Relaxed structures: P4/nmm LaOBr(001) on I41/amd BaCu2O2(001)

2 cells of LaOBr(001) on 1 of BaCu2O2(001), with [1-10] along [100]; the film is strained by −2.9% and −2.9% in the plane and +4.8% along its normal. The learned potential PET-MAD placed the film on the substrate, for up to three pairs of terminations. DFT then relaxed up to 6 Å on each side of the interface, with the rest of the substrate held and the rest of the film rigid, and the same atoms of each slab alone.

The interface (8 Ba, 12 Br, 16 Cu, 12 La and 28 O atoms), relaxed in r2SCAN+rVV10:
76
Lattice="5.6927 0 0 0 5.6927 0 0 0 56" pbc="T T F"
Ba 2.846 5.625 7.15
O 5.657 0.018 7.186
Cu 5.679 1.822 7.215
O 2.84 2.892 7.566
Cu 1.48 2.893 8.759
Cu 4.196 2.895 8.765
Ba 5.687 0.007 9.79
O 5.687 2.953 9.827
O 2.843 0.006 9.868
Cu 2.845 1.444 11.026
Cu 2.845 4.246 11.014
O 2.846 2.846 12.226
Ba 0 2.846 12.33
O 0 0 12.433
Cu 1.423 0 13.583
Cu 4.269 0 13.583
O 2.846 0 14.733
Ba 2.846 2.846 14.837
O 0 2.846 14.94
Cu 0 1.423 16.09
Cu 0 4.269 16.09
O 0 0 17.24
Ba 2.846 0 17.343
O 2.846 2.846 17.447
Cu 1.423 2.846 18.597
Cu 4.269 2.846 18.597
O 0 2.846 19.746
Ba 0 0 19.85
O 2.846 0 19.954
Cu 2.841 1.428 21.088
Cu 2.841 4.275 21.097
O 2.835 2.85 22.235
Ba 5.681 2.832 22.385
O 5.685 0.018 22.46
Cu 1.419 5.673 23.602
Cu 4.261 5.673 23.606
O 2.84 0.008 24.737
Ba 2.829 2.744 24.784
O 0.029 3.067 24.952
Cu 5.685 4.735 25.609
Br 5.661 0.663 27.43
Br 2.818 3.608 27.806
La 2.816 0.734 29.216
La 5.663 3.594 29.167
O 1.384 2.151 30.436
O 4.249 2.151 30.436
O 1.386 5.011 30.45
O 4.246 5.011 30.45
La 5.662 0.738 31.699
La 2.816 3.579 31.675
Br 2.816 0.736 33.251
Br 5.662 3.582 33.251
Br 5.662 0.736 35.417
Br 2.816 3.583 35.417
La 2.815 0.737 36.967
La 5.661 3.583 36.967
O 1.392 2.16 38.212
O 4.237 2.16 38.211
O 1.391 5.006 38.211
O 4.238 5.007 38.212
La 5.662 0.738 39.455
La 2.816 3.585 39.455
Br 2.816 0.736 41.005
Br 5.662 3.582 41.005
Br 5.662 0.736 43.171
Br 2.816 3.583 43.171
La 2.817 0.739 44.718
La 5.663 3.585 44.718
O 1.397 2.16 45.97
O 4.243 2.162 45.967
O 1.397 5.008 45.967
O 4.243 5.007 45.97
La 5.665 0.74 47.215
La 2.819 3.586 47.215
Br 2.817 0.736 48.849
Br 5.664 3.583 48.849

The strained slab of P4/nmm LaOBr(001) alone (12 Br, 12 La and 12 O atoms), relaxed in r2SCAN+rVV10:
36
Lattice="5.6927 0 0 0 5.6927 0 0 0 34.56" pbc="T T F"
Br 5.654 0.76 6.64
Br 2.808 3.607 6.64
La 2.808 0.761 8.273
La 5.654 3.607 8.273
O 1.384 2.183 9.517
O 4.231 2.183 9.517
O 1.385 5.029 9.517
O 4.231 5.03 9.518
La 5.654 0.76 10.762
La 2.807 3.607 10.762
Br 2.807 0.759 12.321
Br 5.654 3.606 12.321
Br 5.654 0.76 14.488
Br 2.807 3.606 14.488
La 2.806 0.76 16.038
La 5.652 3.607 16.038
O 1.383 2.184 17.282
O 4.228 2.183 17.281
O 1.382 5.029 17.281
O 4.23 5.03 17.282
La 5.653 0.762 18.525
La 2.807 3.608 18.525
Br 2.807 0.759 20.075
Br 5.654 3.606 20.075
Br 5.654 0.76 22.241
Br 2.807 3.606 22.241
La 2.808 0.762 23.788
La 5.654 3.608 23.788
O 1.388 2.184 25.04
O 4.234 2.185 25.037
O 1.388 5.031 25.037
O 4.235 5.03 25.04
La 5.657 0.763 26.285
La 2.81 3.61 26.285
Br 2.809 0.76 27.92
Br 5.655 3.606 27.92
